Relaxed structures: Fm-3m NaCl(100) on Pm-3m KZnF3(100)

1 cell of NaCl(100) on 1 of KZnF3(100), with [01-1] along [010]; the film is strained by +2.8% and +2.8% in the plane and −0.9% along its normal. The learned potential PET-MAD placed the film on the substrate, for up to three pairs of terminations. DFT then relaxed up to 6 Å on each side of the interface, with the rest of the substrate held and the rest of the film rigid, and the same atoms of each slab alone.

The interface (7 Cl, 15 F, 5 K, 7 Na and 5 Zn atoms), relaxed in r2SCAN+rVV10:
39
Lattice="4.0344 0 0 0 4.0344 0 0 0 50.4" pbc="T T F"
F 2.012 2.016 6.719
K 4.032 4.032 6.887
Zn 2.014 2.017 8.712
F 2.014 0 8.755
F 4.032 2.014 8.755
F 2.016 2.016 10.741
K 4.033 4.03 10.777
F 2.017 0 12.757
F 0 2.017 12.757
Zn 2.017 2.017 12.757
K 0 0 14.774
F 2.017 2.017 14.774
F 2.017 0 16.792
F 0 2.017 16.792
Zn 2.017 2.017 16.792
K 0 0 18.809
F 2.017 2.017 18.809
F 2.017 0.001 20.819
F 0 2.018 20.819
Zn 2.017 2.018 20.822
F 2.019 2.02 22.834
K 0 4.033 22.827
F 2.014 0.002 24.825
F 0.002 2.018 24.825
Zn 2.019 2.02 24.851
Na 0.012 0.007 26.776
Cl 2.024 2.024 27.232
Cl 0.006 0.01 29.83
Na 2.022 2.026 29.935
Na 0.007 0.011 32.639
Cl 2.024 2.029 32.639
Cl 0.007 0.011 35.389
Na 2.024 2.029 35.389
Na 0.007 0.011 38.14
Cl 2.024 2.029 38.14
Cl 0.006 0.009 40.88
Na 2.036 2.034 40.912
Na 0.01 0.01 43.593
Cl 2.026 2.025 43.694

The strained slab of Fm-3m NaCl(100) alone (7 Cl and 7 Na atoms), relaxed in r2SCAN+rVV10:
14
Lattice="4.0344 0 0 0 4.0344 0 0 0 30.24" pbc="T T F"
Cl 2.029 2.035 6.813
Na 0.013 0.021 6.916
Cl 0.014 0.017 9.626
Na 2.033 2.033 9.591
Na 0.008 0.013 12.372
Cl 2.025 2.031 12.372
Cl 0.008 0.013 15.122
Na 2.025 2.031 15.122
Na 0.008 0.013 17.873
Cl 2.025 2.031 17.873
Cl 0.008 0.011 20.613
Na 2.037 2.036 20.645
Na 0.011 0.012 23.326
Cl 2.027 2.027 23.427

The interface (7 Cl, 15 F, 5 K, 7 Na and 5 Zn atoms), relaxed in r2SCAN+rVV10:
39
Lattice="4.0344 0 0 0 4.0344 0 0 0 50.4" pbc="T T F"
F 4.028 2.02 6.545
F 2.008 4.033 6.542
Zn 2.01 2.018 6.61
K 4.029 4.034 8.529
F 2.013 2.017 8.597
F 2.013 0.002 10.608
Zn 2.013 2.019 10.611
F 4.03 2.017 10.607
K 0 0 12.622
F 2.017 2.017 12.622
F 2.017 0 14.639
F 0 2.017 14.639
Zn 2.017 2.017 14.639
K 0 0 16.656
F 2.017 2.017 16.656
F 2.017 0 18.673
F 0 2.017 18.673
Zn 2.017 2.017 18.673
K 0.003 4.033 20.649
F 2.018 2.016 20.685
F 0.003 2.016 22.645
F 2.02 4.033 22.645
Zn 2.02 2.015 22.724
K 0.003 0 24.448
F 2.02 2.011 24.733
Na 2.019 2.001 27.191
Cl 0.001 4.016 27.36
Cl 2.016 1.999 30.032
Na 4.034 4.016 30.082
Na 2.015 1.999 32.815
Cl 4.032 4.016 32.815
Cl 2.015 1.999 35.566
Na 4.032 4.016 35.566
Na 2.015 1.999 38.316
Cl 4.032 4.016 38.316
Cl 2.015 1.997 41.057
Na 0.01 4.021 41.088
Na 2.019 1.998 43.769
Cl 0 4.013 43.87
